Relaxed point defects in ZnLi4Ge2Te3S4 (C2)

Each is one defect in a periodic cell, named by the atoms that it adds and removes. Nearby atoms may have rearranged, and its site needn't be the most stable one. Unless it was free, the lattice is the bulk crystal's, which may come from another functional.

S in place of one Zn atom (Ge8Li16S17Te12Zn3, charge +1, atomic moments summing to 0.6 μB), loosely relaxed in r2SCAN+rVV10:
56
Lattice="0.6686 5.8523 -8.6767 0.6686 -5.8523 -8.6767 -12.8712 0 -0.0168" pbc="T T T"
Li -2.62 0.13 -15.677
Ge -6.27 -0.114 -14.926
S -8.019 -1.233 -14.206
S -1.681 1.774 -14.176
Li -9.817 0.303 -14.072
Te -11.858 -1.42 -13.111
Te -5.486 1.483 -12.995
Li -1.06 0.348 -12.37
Li -7.371 -2.563 -12.348
Li -7.546 3.264 -12.312
S -9.299 1.592 -12.159
S -2.849 -1.131 -11.896
Ge -10.785 -2.79 -11.154
Ge -10.986 2.63 -11.221
Ge -4.591 -0.063 -11.085
S 0.103 1.437 -10.586
S -6.31 -1.378 -10.519
Li -8.095 0.266 -10.54
Li -1.733 3.015 -10.466
S -6.348 4.468 -10.546
S 0.205 -3.948 -10.41
Li -1.931 -2.621 -10.339
Te -10.167 4.232 -9.436
Te -3.736 -4.346 -9.312
Te -10.055 -1.207 -9.312
Te -3.754 1.588 -9.266
S -12.16 -4.984 -8.699
Zn -5.77 -2.744 -8.688
Zn 0.664 0.22 -8.673
Zn -5.775 3.176 -8.68
Te -7.811 -4.344 -8.066
Te -1.5 -1.188 -8.052
Te -7.793 1.577 -8.097
Te -1.395 4.21 -7.998
S -11.747 -3.889 -6.968
Li -9.6 -2.614 -7.015
Li -9.794 3.049 -6.972
S -5.227 -1.375 -6.859
Li -3.45 0.286 -6.807
S -11.626 1.465 -6.798
S -5.188 4.473 -6.822
Ge -6.948 -0.07 -6.285
Ge -0.758 -2.779 -6.209
Ge -0.525 2.659 -6.153
S -8.69 -1.128 -5.456
S -2.227 1.644 -5.215
Li -4.167 -2.57 -5.044
Li -10.482 0.359 -5.01
Li -4.005 3.284 -5.047
Te -6.046 1.479 -4.376
Te -12.541 -1.438 -4.267
Li -1.716 0.279 -3.34
S -3.525 -1.237 -3.183
S -9.858 1.783 -3.2
Ge -5.269 -0.119 -2.447
Li -8.909 0.127 -1.715

S in place of one Ge atom (Ge7Li16S17Te12Zn4, charge +2), loosely relaxed in r2SCAN+rVV10:
56
Lattice="0.6686 5.8523 -8.6767 0.6686 -5.8523 -8.6767 -12.8712 0 -0.0168" pbc="T T T"
Li -2.654 0.232 -15.618
Ge -6.299 -0.033 -14.954
S -8.028 -1.164 -14.223
S -1.342 1.796 -14.141
Li -9.758 0.32 -13.582
Te -5.359 1.52 -13.061
Te -11.835 -1.408 -12.973
Li -7.513 -2.581 -12.382
Li -7.432 3.252 -12.337
Li -0.993 0.308 -12.234
S -2.848 -1.2 -12.124
S -9.178 1.73 -11.789
Ge -4.578 -0.194 -11.257
Ge -10.945 2.836 -11.13
Ge -11.06 -2.992 -11.049
S -6.327 -1.414 -10.611
S 0.119 1.678 -10.601
S -6.168 4.353 -10.563
Li -1.843 -2.626 -10.511
S 0.03 -4.211 -10.426
Li -1.743 3.164 -10.367
Li -8.274 0.041 -10.331
Te -10.171 4.6 -9.432
Te -3.704 -4.269 -9.305
Te -3.532 1.245 -9.31
Te -10.378 -1.344 -9.187
Zn 0.597 -5.642 -8.687
Zn -5.787 -2.731 -8.746
Zn 0.541 0.387 -8.723
Zn -6.027 3.308 -8.537
Te -1.843 -0.733 -8.418
Te -7.828 -4.305 -8.122
Te -7.774 1.484 -8.073
Te -1.401 4.496 -8.008
Li -9.761 3.171 -7.1
Li -9.76 -2.746 -6.932
S -5.249 -1.423 -6.856
S -11.642 1.628 -6.881
S -5.203 4.551 -6.84
S -11.695 -4.358 -6.698
Li -3.542 0.235 -6.481
S -0.413 -3.09 -6.273
Ge -6.958 -0.141 -6.217
Ge -0.491 2.886 -6.2
S -8.729 -1.172 -5.444
S -2.209 1.812 -5.36
Li -4.107 3.217 -5.17
Li -3.974 -2.552 -5.119
Li -10.381 0.53 -5.147
Te -12.428 -1.484 -4.464
Te -6.091 1.436 -4.326
Li -1.63 0.382 -3.57
S -3.419 -1.186 -3.247
S -9.979 1.778 -3.147
Ge -5.149 -0.105 -2.42
Li -8.729 0.156 -1.844

S in place of one Ge atom (Ge7Li16S17Te12Zn4, charge +1, atomic moments summing to 0.6 μB), loosely relaxed in r2SCAN+rVV10:
56
Lattice="0.6686 5.8523 -8.6767 0.6686 -5.8523 -8.6767 -12.8712 0 -0.0168" pbc="T T T"
Li -2.637 0.169 -15.709
Ge -6.302 -0.009 -14.915
S -1.451 1.701 -14.275
S -8.026 -1.137 -14.165
Li -9.804 0.372 -13.626
Te -11.827 -1.417 -12.981
Te -5.357 1.532 -13.012
Li -7.481 -2.559 -12.344
Li -0.987 0.368 -12.299
Li -7.443 3.28 -12.342
S -2.833 -1.197 -12.106
S -9.196 1.78 -11.848
Ge -4.55 -0.186 -11.218
Ge -10.945 2.944 -11.184
Ge -11.043 -2.993 -11.043
S -6.316 -1.389 -10.574
S 0.17 1.675 -10.633
S -6.208 4.405 -10.555
Li -1.809 -2.637 -10.512
S 0.057 -4.213 -10.413
Li -8.287 0.1 -10.393
Li -1.697 3.136 -10.429
Te -3.706 -4.264 -9.329
Te -3.506 1.254 -9.3
Te -10.125 4.505 -9.3
Te -10.348 -1.331 -9.195
Zn 0.661 -5.708 -8.726
Zn -5.78 -2.732 -8.723
Zn 0.571 0.406 -8.747
Zn -6.043 3.345 -8.539
Te -1.811 -0.753 -8.418
Te -7.847 -4.254 -8.057
Te -7.762 1.498 -8.084
Te -1.374 4.43 -8.056
Li -9.745 3.116 -6.984
Li -9.894 -2.732 -6.871
S -11.758 -4.432 -6.797
S -5.227 -1.418 -6.841
S -11.638 1.581 -6.843
S -5.216 4.561 -6.823
S -0.547 -3.231 -6.536
Li -3.481 0.2 -6.469
Ge -6.951 -0.138 -6.231
Ge -0.479 2.868 -6.206
S -8.726 -1.151 -5.457
S -2.203 1.812 -5.343
Li -4.088 3.228 -5.167
Li -3.946 -2.592 -5.118
Li -10.459 0.456 -5.013
Te -12.444 -1.335 -4.372
Te -6.092 1.456 -4.346
Li -1.595 0.364 -3.544
S -3.44 -1.179 -3.252
S -9.93 1.805 -3.108
Ge -5.166 -0.089 -2.434
Li -8.815 0.155 -1.739

Te in place of one Li atom (Ge8Li15S16Te13Zn4, charge +1), relaxed in r2SCAN+rVV10:
56
Lattice="0.6686 5.8523 -8.6767 0.6686 -5.8523 -8.6767 -12.8712 0 -0.0168" pbc="T T T"
Li -2.665 0.209 -15.597
S -4.593 -1.277 -15.442
Ge -6.32 -0.013 -14.826
S -8.094 -1.083 -14.155
S -1.65 1.812 -14.122
Li -9.785 0.506 -13.643
Te 0.984 -1.43 -13.241
Te -5.431 1.569 -12.959
Li -1.013 0.335 -12.377
Li -7.575 -2.503 -12.314
Li -7.42 3.19 -11.934
S -2.838 -1.117 -11.831
S -9.224 1.643 -11.599
Ge -11.134 -3.037 -11.371
Ge -4.597 -0.045 -11.073
Ge -10.998 2.776 -11.056
S 0.006 -4.338 -10.755
S 0.072 1.556 -10.589
S -6.354 -1.332 -10.536
Li -1.828 3.076 -10.514
Li -1.824 -2.78 -10.438
S -6.384 4.67 -10.325
Li -8.277 0.045 -10.161
Te -10.32 -1.544 -9.497
Te -3.792 1.636 -9.295
Te -10.23 4.524 -9.323
Te -3.794 -4.217 -9.198
Zn 0.538 -5.657 -8.931
Zn 0.652 0.147 -8.801
Zn -5.751 -2.538 -8.663
Zn -5.806 3.201 -8.59
Te -1.483 4.498 -8.221
Te -1.393 -1.391 -8.108
Te -7.856 -4.108 -7.969
Te -7.848 1.576 -7.951
S -11.829 -4.501 -6.952
Li -3.28 0.221 -7.033
S -11.694 1.547 -7.005
Li -9.876 3.193 -6.935
S -5.153 -1.273 -6.804
Ge -0.567 2.853 -6.452
Ge -0.576 -3.063 -6.337
Te -9.731 -2.743 -6.295
Ge -6.781 0.091 -6.163
S -2.307 1.815 -5.595
Li -10.408 0.44 -5.286
Li -4.078 -2.49 -5.035
S -8.379 -0.998 -5.011
Li -4.009 3.392 -5.037
Te -12.325 -1.567 -4.481
Te -6.039 1.647 -4.225
Li -1.718 0.331 -3.853
S -10.008 1.742 -3.387
S -3.557 -1.105 -3.189
Ge -5.266 -0.01 -2.341
Li -9.025 0.272 -1.818

Te in place of one Li atom (Ge8Li15S16Te13Zn4, charge +3), loosely relaxed in r2SCAN+rVV10:
56
Lattice="0.6686 5.8523 -8.6767 0.6686 -5.8523 -8.6767 -12.8712 0 -0.0168" pbc="T T T"
Li -2.691 0.191 -15.578
Ge -6.285 -0.083 -14.787
S -8.1 -1.122 -14.193
S -1.632 1.77 -14.137
Li -9.949 0.258 -13.724
Te -5.419 1.568 -12.985
Te 0.927 -1.437 -12.919
Li -7.497 -2.501 -12.349
Li -1.097 0.393 -12.275
Li -7.449 3.301 -12.2
S -9.236 1.666 -11.973
S -2.852 -1.133 -11.871
Ge -10.976 2.77 -11.192
Ge -11.107 -3.134 -11.147
Ge -4.568 -0.036 -11.083
S 0.043 -4.394 -10.573
S -6.328 -1.334 -10.572
Li -1.848 -2.815 -10.503
S 0.165 1.511 -10.544
S -6.352 4.604 -10.478
Li -8.01 0.313 -10.412
Li -1.753 3.062 -10.426
Te -10.17 4.407 -9.392
Te -10.212 -1.347 -9.261
Te -3.751 1.616 -9.297
Te -3.794 -4.292 -9.233
Zn -5.622 -2.49 -8.728
Zn -5.764 3.216 -8.694
Zn 0.543 0.322 -8.573
Te -1.371 -1.413 -8.161
Te -7.666 -4.228 -8.101
Te -7.798 1.637 -8.065
Te -1.452 4.417 -8.025
S -11.834 -4.578 -6.965
Li -3.225 0.232 -7.002
Li -9.799 3.144 -6.986
Te -9.803 -2.767 -6.796
S -5.098 -1.289 -6.835
S -11.656 1.601 -6.797
S -5.257 4.546 -6.817
Ge -0.593 -3.074 -6.345
Ge -6.731 0.105 -6.309
Ge -0.563 2.83 -6.202
S -8.502 -0.981 -5.418
S -2.3 1.753 -5.435
Li -10.447 0.487 -5.063
Li -4.03 3.36 -5.063
Li -4.024 -2.486 -5.026
Te -12.411 -1.529 -4.505
Te -6.059 1.592 -4.295
Li -1.662 0.267 -3.742
S -9.93 1.8 -3.17
S -3.492 -1.155 -3.144
Ge -5.233 -0.043 -2.417
Li -8.967 0.168 -1.789
Zn -0.104 -0.031 -0.198

Te in place of one Li atom (Ge8Li15S16Te13Zn4, charge -1), loosely relaxed in r2SCAN+rVV10:
56
Lattice="0.6686 5.8523 -8.6767 0.6686 -5.8523 -8.6767 -12.8712 0 -0.0168" pbc="T T T"
Li -2.59 0.201 -15.568
Ge -6.117 -0.172 -15.103
S -7.752 -1.481 -14.434
S -1.665 1.857 -14.104
Te -11.667 -1.403 -13.305
Te -5.264 1.41 -13.163
Te -8.857 0.441 -12.86
Li -0.865 0.334 -12.446
Li -7.376 3.196 -12.441
Li -7.633 -2.381 -12.24
S -2.721 -1.2 -11.979
Ge -11.05 -2.93 -11.246
Ge -4.49 -0.138 -11.201
S -9.165 2.238 -11.108
Ge -11.189 3.097 -10.943
S 0.025 -4.166 -10.663
S 0.087 1.578 -10.555
S -6.353 4.451 -10.576
S -6.193 -1.436 -10.547
Li -1.796 3.114 -10.478
Li -1.829 -2.711 -10.402
Li -8.163 -0.027 -10.289
Te -3.725 1.538 -9.416
Te -3.708 -4.305 -9.259
Te -10.248 -1.469 -9.274
Te -10.396 4.787 -9.175
Zn -5.776 3.074 -8.771
Zn 0.416 -5.403 -8.703
Zn 0.647 0.197 -8.73
Zn -5.702 -2.704 -8.646
Te -7.741 -4.312 -8.129
Te -1.433 -1.331 -8.087
Te -7.794 1.493 -8.077
Te -1.441 4.47 -8.123
Li -3.404 0.195 -7.072
Li -9.937 3.09 -7.127
S -5.043 4.427 -6.994
Li -9.79 -2.976 -6.858
S -11.737 1.509 -6.904
S -11.841 -4.286 -6.809
S -5.237 -1.329 -6.802
Ge -0.626 2.812 -6.268
Ge -0.59 -2.93 -6.241
Ge -6.997 -0.073 -6.201
S -2.403 1.697 -5.568
S -8.758 -1.202 -5.508
Li -4.065 -2.455 -5.057
Li -10.5 0.408 -5.117
Li -4.131 3.236 -5.078
Te 0.312 -1.35 -4.331
Te -6.212 1.508 -4.253
Li -1.777 0.419 -3.692
S -3.534 -1.121 -3.2
S -9.954 1.774 -3.241
Ge -5.284 -0.071 -2.388
Li -8.948 0.123 -1.791

Te in place of one Li atom (Ge8Li15S16Te13Zn4, charge -3), relaxed in r2SCAN+rVV10:
56
Lattice="0.6686 5.8523 -8.6767 0.6686 -5.8523 -8.6767 -12.8712 0 -0.0168" pbc="T T T"
Li -2.59 0.193 -15.733
S -4.406 -1.304 -15.378
Ge -6.226 -0.051 -14.99
S -8.018 -1.074 -14.21
Li -9.389 0.99 -14.222
S -1.682 1.681 -14.137
Li -3.303 -2.484 -13.603
Te -11.735 -1.26 -13.286
Te -5.522 1.551 -12.965
Li -7.37 -2.607 -12.45
Li -0.97 0.314 -12.338
S -9.501 1.436 -11.862
S -2.807 -1.104 -11.794
Li -7.583 2.865 -11.461
Ge -11.054 -2.862 -11.311
Ge -4.628 -0.069 -11.082
Ge -11.097 2.712 -11.081
S 0.024 -4.152 -10.759
S -6.344 -1.412 -10.554
Li -1.831 3.045 -10.591
S 0.014 1.468 -10.448
S -6.034 4.506 -10.438
Li -1.771 -2.616 -10.281
Li -8.28 0.066 -10.272
Te -10.289 4.548 -9.407
Te -3.635 -4.282 -9.338
Te -10.275 -1.488 -9.277
Te -3.676 1.514 -9.259
Zn 0.491 -5.592 -8.986
Zn -5.735 -2.793 -8.732
Zn 0.658 0.156 -8.591
Zn -5.594 3.234 -8.564
Te -7.717 1.822 -8.352
Te -7.738 -4.479 -8.276
Te -1.44 4.442 -8.278
Te -1.459 -1.276 -7.904
Li -9.674 3.162 -7.085
S -11.89 -4.446 -7.041
S -5.235 -1.562 -6.88
S -11.595 1.578 -6.852
Li -3.656 0.236 -6.75
Ge -0.461 2.932 -6.392
Ge -0.601 -3.096 -6.288
Te -9.57 -1.994 -6.294
Ge -7.234 -0.324 -6.333
S -2.239 1.9 -5.599
Li -4.112 -2.595 -5.093
Li -10.574 0.228 -4.948
Te -5.912 1.568 -4.49
Te 0.194 -1.584 -4.276
S -8.629 -1.158 -4.207
Li -1.708 0.452 -3.812
S -3.406 -1.121 -3.348
S -9.972 1.834 -3.288
Ge -5.146 0.022 -2.573
Li -8.854 -0.007 -2.045

Te in place of one Li atom (Ge8Li15S16Te13Zn4, charge +2, atomic moments summing to 0.6 μB), loosely relaxed in r2SCAN+rVV10:
56
Lattice="0.6686 5.8523 -8.6767 0.6686 -5.8523 -8.6767 -12.8712 0 -0.0168" pbc="T T T"
Li -2.688 0.211 -15.578
Ge -6.309 -0.039 -14.803
S -8.105 -1.097 -14.174
S -1.657 1.816 -14.135
Li -9.9 0.356 -13.685
Te 0.937 -1.433 -13.069
Te -5.44 1.578 -12.963
Li -7.543 -2.483 -12.323
Li -1.068 0.377 -12.34
Li -7.452 3.253 -12.045
S -2.85 -1.113 -11.85
S -9.249 1.642 -11.796
Ge -11.123 -3.053 -11.22
Ge -4.586 -0.029 -11.075
Ge -11.003 2.774 -11.139
S 0.028 -4.349 -10.642
S 0.081 1.567 -10.579
Li -1.847 -2.794 -10.475
S -6.337 -1.329 -10.549
Li -1.818 3.088 -10.461
S -6.376 4.647 -10.385
Li -8.13 0.194 -10.266
Te -10.268 -1.361 -9.42
Te -10.211 4.463 -9.372
Te -3.785 1.634 -9.291
Te -3.794 -4.248 -9.212
Zn -5.689 -2.516 -8.688
Zn 0.591 0.259 -8.709
Zn -5.802 3.211 -8.623
Te -1.385 -1.39 -8.151
Te -1.483 4.459 -8.108
Te -7.775 -4.18 -8.045
Te -7.841 1.616 -7.986
Li -3.26 0.229 -7.02
Li -9.862 3.186 -6.962
S -11.85 -4.556 -6.947
S -11.691 1.581 -6.903
S -5.138 -1.272 -6.816
S -5.265 4.569 -6.781
Te -9.757 -2.82 -6.493
Ge -0.597 -3.063 -6.36
Ge -0.581 2.84 -6.314
Ge -6.769 0.102 -6.22
S -2.316 1.778 -5.503
S -8.46 -0.989 -5.212
Li -10.433 0.498 -5.167
Li -4.069 -2.47 -5.02
Li -4.037 3.373 -5.036
Te -12.362 -1.541 -4.516
Te -6.068 1.628 -4.247
Li -1.678 0.3 -3.784
S -9.978 1.796 -3.26
S -3.533 -1.115 -3.158
Ge -5.259 -0.014 -2.368
Li -9.005 0.219 -1.817
Zn -0.126 0.073 -0.222

Te in place of one Li atom (Ge8Li15S16Te13Zn4, charge -2, atomic moments summing to 0.6 μB), relaxed in r2SCAN+rVV10:
56
Lattice="0.6686 5.8523 -8.6767 0.6686 -5.8523 -8.6767 -12.8712 0 -0.0168" pbc="T T T"
Li -2.605 0.176 -15.715
Ge -6.223 -0.093 -14.992
S -8.026 -1.076 -14.197
Li -9.289 1.054 -14.25
S -1.659 1.696 -14.156
Te -11.744 -1.272 -13.253
Te -5.468 1.506 -12.999
Li -7.398 -2.593 -12.433
Li -0.986 0.313 -12.354
S -9.43 1.517 -11.889
S -2.81 -1.137 -11.814
Li -7.503 2.926 -11.695
Ge -11.087 -2.9 -11.3
Ge -4.613 -0.096 -11.087
Ge -11.077 2.743 -11.114
S 0.035 -4.208 -10.714
S -6.351 -1.406 -10.55
S 0.024 1.504 -10.495
Li -1.836 3.046 -10.532
S -6.114 4.458 -10.39
Li -1.782 -2.672 -10.314
Li -8.256 0.115 -10.305
Te -10.311 -1.387 -9.365
Te -10.243 4.513 -9.401
Te -3.685 -4.294 -9.327
Te -3.693 1.492 -9.256
Zn 0.548 -5.612 -8.912
Zn -5.78 -2.797 -8.73
Zn 0.599 0.205 -8.618
Zn -5.642 3.147 -8.541
Te -7.767 -4.473 -8.227
Te -7.756 1.696 -8.164
Te -1.423 4.453 -8.234
Te -1.461 -1.313 -7.95
S -11.82 -4.402 -7.019
Li -9.741 3.162 -7.026
S -5.269 -1.535 -6.867
S -11.644 1.581 -6.853
Li -3.564 0.193 -6.79
S -5.088 4.497 -6.714
Te -9.515 -1.778 -6.453
Ge -0.577 -3.09 -6.302
Ge -7.179 -0.312 -6.308
Ge -0.498 2.925 -6.35
S -2.262 1.864 -5.564
Li -4.094 -2.601 -5.087
Li -10.567 0.33 -4.975
Li -4.011 3.32 -4.932
Te -5.969 1.495 -4.448
Te 0.256 -1.554 -4.332
S -8.588 -1.03 -4.273
Li -1.715 0.406 -3.781
S -3.441 -1.16 -3.304
S -9.978 1.845 -3.257
Ge -5.188 -0.048 -2.513
Li -8.862 0.025 -2.027

Te in place of one Zn atom (Ge8Li16S16Te13Zn3, charge +2), relaxed in r2SCAN+rVV10:
56
Lattice="0.6686 5.8523 -8.6767 0.6686 -5.8523 -8.6767 -12.8712 0 -0.0168" pbc="T T T"
Li -2.696 0.227 -15.59
Ge -6.24 -0.099 -14.951
S -7.99 -1.176 -14.169
S -1.624 1.789 -14.091
Li -9.628 0.417 -13.639
Te -11.817 -1.343 -13.167
Te -5.442 1.483 -13.027
Li -7.445 3.318 -12.353
Li -7.408 -2.55 -12.332
Li -1.036 0.331 -12.327
S -2.815 -1.159 -11.876
S -9.227 1.81 -11.762
Ge -10.925 -2.879 -11.267
Ge -4.578 -0.088 -11.121
Ge -11.085 2.767 -11.145
S 0.057 -4.104 -10.894
Li -1.837 2.987 -10.595
S -6.294 -1.389 -10.536
S 0.081 1.501 -10.517
S -6.362 4.463 -10.528
Li -1.883 -2.695 -10.36
Li -8.13 0.153 -10.398
Te -10.159 -1.367 -9.351
Te -3.745 -4.332 -9.288
Te -3.752 1.544 -9.293
Te -10.146 4.396 -9.282
Te 0.65 -5.418 -8.692
Zn -5.762 -2.71 -8.682
Zn 0.666 0.16 -8.678
Zn -5.766 3.139 -8.689
Te -7.793 -4.321 -8.082
Te -7.792 1.547 -8.086
Te -1.427 4.342 -8.122
Te -1.382 -1.361 -8.015
Li -9.659 -2.685 -7.005
Li -3.402 0.183 -6.963
S -11.606 1.521 -6.874
S -5.24 -1.365 -6.844
Li -9.701 3.023 -6.82
S -5.179 4.465 -6.847
S -11.592 -4.076 -6.484
Ge -6.962 -0.079 -6.25
Ge -0.446 2.776 -6.24
Ge -0.599 -2.875 -6.105
S -2.293 1.824 -5.579
S -8.723 -1.152 -5.49
Li -4.136 -2.55 -5.062
Li -10.501 0.344 -5.068
Li -4.089 3.325 -5.024
Te -6.091 1.489 -4.344
Te 0.294 -1.348 -4.203
Li -1.903 0.369 -3.741
S -9.911 1.779 -3.283
S -3.563 -1.19 -3.21
Ge -5.3 -0.098 -2.422
Li -8.82 0.242 -1.786

Te in place of one Zn atom (Ge8Li16S16Te13Zn3, charge +1, atomic moments summing to 0.6 μB), loosely relaxed in r2SCAN+rVV10:
56
Lattice="0.6686 5.8523 -8.6767 0.6686 -5.8523 -8.6767 -12.8712 0 -0.0168" pbc="T T T"
Li -2.612 0.186 -15.623
Ge -6.241 -0.095 -14.944
S -7.982 -1.203 -14.191
S -1.681 1.799 -14.078
Li -9.67 0.367 -13.753
Te -11.84 -1.343 -13.254
Te -5.465 1.487 -13.007
Li -1.05 0.31 -12.351
Li -7.407 -2.549 -12.334
Li -7.49 3.299 -12.314
S -2.839 -1.17 -11.874
S -9.224 1.684 -11.878
Ge -10.926 -2.806 -11.327
Ge -11.038 2.672 -11.153
Ge -4.587 -0.08 -11.102
S 0.091 -4.039 -10.847
S -6.313 -1.38 -10.525
S 0.087 1.438 -10.548
Li -1.762 3.024 -10.546
S -6.37 4.486 -10.516
Li -8.141 0.178 -10.362
Li -1.889 -2.684 -10.343
Te -10.161 -1.362 -9.353
Te -10.062 4.273 -9.369
Te -3.754 -4.323 -9.283
Te -3.739 1.574 -9.313
Te -11.793 -5.17 -8.836
Zn -5.779 -2.714 -8.679
Zn 0.655 0.151 -8.672
Zn -5.76 3.154 -8.679
Te -7.813 -4.317 -8.066
Te -1.409 4.344 -8.121
Te -1.414 -1.348 -8.001
Te -7.79 1.573 -8.046
Li -9.695 -2.67 -6.978
Li -3.405 0.216 -6.962
S -11.645 1.496 -6.861
Li -9.77 3.038 -6.856
S -5.239 -1.358 -6.845
S -5.163 4.493 -6.847
S -11.646 -3.993 -6.466
Ge -0.535 2.744 -6.289
Ge -6.965 -0.077 -6.245
Ge -0.649 -2.851 -6.065
S -8.722 -1.15 -5.469
S -2.292 1.73 -5.462
Li -4.171 -2.547 -5.052
Li -10.539 0.327 -5.057
Li -4.06 3.301 -5.05
Te -6.088 1.488 -4.34
Te 0.266 -1.371 -4.123
Li -1.878 0.342 -3.605
S -9.921 1.803 -3.304
S -3.578 -1.21 -3.197
Ge -5.296 -0.095 -2.413
Li -8.867 0.234 -1.784

Te in place of one Ge atom (Ge7Li16S16Te13Zn4, charge +2), loosely relaxed in r2SCAN+rVV10:
56
Lattice="0.6686 5.8523 -8.6767 0.6686 -5.8523 -8.6767 -12.8712 0 -0.0168" pbc="T T T"
Li -2.662 0.203 -15.632
Ge -6.289 -0.081 -14.969
S -8.009 -1.219 -14.233
S -1.577 1.796 -14.132
Li -9.738 0.255 -13.595
Te -5.429 1.496 -13.061
Te -11.85 -1.41 -12.958
Li -7.51 -2.581 -12.357
Li -1.031 0.335 -12.286
Li -7.455 3.253 -12.32
S -2.872 -1.19 -12.087
S -9.183 1.696 -11.828
Ge -4.614 -0.184 -11.246
Ge -10.925 2.812 -11.139
Ge -11.065 -2.975 -11.023
S -6.344 -1.414 -10.581
S 0.122 1.67 -10.635
S -6.141 4.325 -10.557
Li -1.839 -2.615 -10.499
S 0.04 -4.203 -10.38
Li -1.709 3.19 -10.388
Li -8.292 0.045 -10.317
Te -3.596 1.352 -9.36
Te -10.117 4.534 -9.434
Te -3.69 -4.271 -9.302
Te -10.392 -1.333 -9.153
Zn -12.18 -5.701 -8.725
Zn -5.762 -2.734 -8.733
Zn 0.542 0.429 -8.732
Te -1.895 -0.64 -8.456
Zn -5.956 3.247 -8.541
Te -7.777 -4.349 -8.156
Te -7.777 1.492 -8.068
Te -1.358 4.501 -8.011
Li -9.768 3.146 -7.093
Li -9.662 -2.802 -6.95
S -5.252 -1.407 -6.851
S -11.652 1.62 -6.861
S -11.496 -4.474 -6.781
S -5.181 4.514 -6.832
Te -0.443 -2.94 -6.475
Li -3.591 0.288 -6.482
Ge -6.976 -0.142 -6.222
Ge -0.493 2.896 -6.192
S -8.739 -1.178 -5.439
S -2.209 1.816 -5.351
Li -4.095 -2.538 -5.059
Li -10.382 0.537 -5.108
Li -4.109 3.217 -5.129
Te -12.383 -1.361 -4.35
Te -6.107 1.432 -4.315
Li -1.635 0.425 -3.531
S -3.408 -1.164 -3.252
S -9.981 1.798 -3.112
Ge -5.141 -0.11 -2.409
Li -8.716 0.124 -1.872

Te in place of one Ge atom (Ge7Li16S16Te13Zn4, charge +1, atomic moments summing to 0.6 μB), loosely relaxed in r2SCAN+rVV10:
56
Lattice="0.6686 5.8523 -8.6767 0.6686 -5.8523 -8.6767 -12.8712 0 -0.0168" pbc="T T T"
Li -2.667 0.199 -15.667
Ge -6.257 -0.117 -14.986
S -7.972 -1.245 -14.215
S -1.653 1.806 -14.15
Li -9.721 0.237 -13.648
Te -5.446 1.482 -13.064
Te -11.858 -1.402 -12.972
Li -7.471 -2.57 -12.323
Li -1.053 0.372 -12.303
Li -7.468 3.274 -12.329
S -2.875 -1.152 -11.996
S -9.222 1.714 -11.881
Ge -4.615 -0.111 -11.166
Ge -10.954 2.813 -11.123
Ge -11.048 -2.977 -11.042
S 0.11 1.631 -10.59
S -6.242 4.409 -10.555
Li -1.8 -2.633 -10.463
S -6.345 -1.378 -10.547
S 0.074 -4.233 -10.413
Li -1.747 3.159 -10.387
Li -8.275 0.111 -10.341
Te -10.096 4.482 -9.383
Te -3.695 -4.274 -9.337
Te -3.705 1.506 -9.339
Te -10.321 -1.336 -9.19
Zn -12.138 -5.711 -8.728
Zn -5.745 -2.724 -8.724
Zn 0.554 0.343 -8.7
Zn -5.775 3.13 -8.655
Te -1.745 -0.897 -8.287
Te -7.758 -4.338 -8.136
Te -7.78 1.544 -8.073
Te -1.342 4.506 -8.03
Li -9.661 -2.814 -6.96
Li -9.767 3.121 -7.038
S -5.255 -1.382 -6.853
S -5.162 4.483 -6.875
S -11.396 -4.533 -6.844
S -11.659 1.601 -6.848
Li -3.555 0.317 -6.656
Te -0.439 -2.949 -6.45
Ge -6.993 -0.117 -6.254
Ge -0.504 2.888 -6.204
S -8.75 -1.168 -5.465
S -2.244 1.825 -5.384
Li -4.132 -2.517 -5.052
Li -10.423 0.495 -5.079
Li -4.103 3.28 -5.093
Te -12.447 -1.307 -4.251
Te -6.108 1.457 -4.342
Li -1.706 0.44 -3.536
S -3.452 -1.166 -3.234
S -9.959 1.806 -3.139
Ge -5.203 -0.108 -2.432
Li -8.781 0.154 -1.828

Li in place of one S atom (Ge8Li17S15Te12Zn4, charge +1), loosely relaxed in r2SCAN+rVV10:
56
Lattice="0.6686 5.8523 -8.6767 0.6686 -5.8523 -8.6767 -12.8712 0 -0.0168" pbc="T T T"
Li -2.67 0.346 -15.284
Ge -6.221 0.01 -15.017
S -7.91 -1.081 -14.158
Li -9.716 0.45 -13.755
Te -5.242 1.597 -13.129
Te -11.753 -1.41 -12.983
Li -7.413 3.326 -12.275
Li -7.502 -2.428 -12.228
Li -0.838 0.409 -12.221
S -2.716 -1.026 -11.941
S -9.207 1.783 -11.845
Ge -4.486 0.036 -11.159
Ge -10.979 2.859 -11.082
Ge -10.972 -2.977 -11.042
S 0.151 -4.253 -10.48
S -6.218 -1.225 -10.524
S -6.31 4.601 -10.478
Li -1.67 -2.603 -10.357
Li -8.184 0.229 -10.36
S 0.164 1.553 -10.408
Li -1.54 3.216 -10.232
Te -10.14 -1.328 -9.256
Te -3.708 1.655 -9.276
Te -10.139 4.484 -9.264
Te -3.713 -4.131 -9.236
Li -3.712 4.59 -9.056
Zn -12.041 -5.533 -8.652
Zn -5.893 3.077 -8.67
Zn -5.74 -2.544 -8.627
Zn 0.627 0.14 -8.546
Te -7.781 -4.134 -8.051
Te -7.904 1.615 -8.004
Te -1.354 -1.489 -7.864
Te -1.282 4.66 -7.839
Li -3.228 0.25 -6.989
Li -9.829 -2.63 -6.852
S -5.14 4.528 -6.907
S -11.567 -4.26 -6.803
S -5.198 -1.183 -6.788
S -11.66 1.578 -6.778
Li -9.837 3.205 -6.843
Ge -6.999 0.011 -6.203
Ge -0.737 -3.449 -6.074
Ge -0.5 2.845 -6.133
S -8.7 -1.092 -5.384
S -2.277 1.79 -5.406
Li -4.017 3.361 -5.045
Li -4.132 -2.165 -4.91
Li -10.607 0.343 -4.941
Te 0.235 -1.58 -4.325
Te -6.131 1.666 -4.346
Li -1.624 0.383 -3.58
S -9.906 1.81 -3.191
S -3.513 -1.025 -2.946
Ge -5.33 0.155 -2.422
Li -8.909 0.25 -1.677
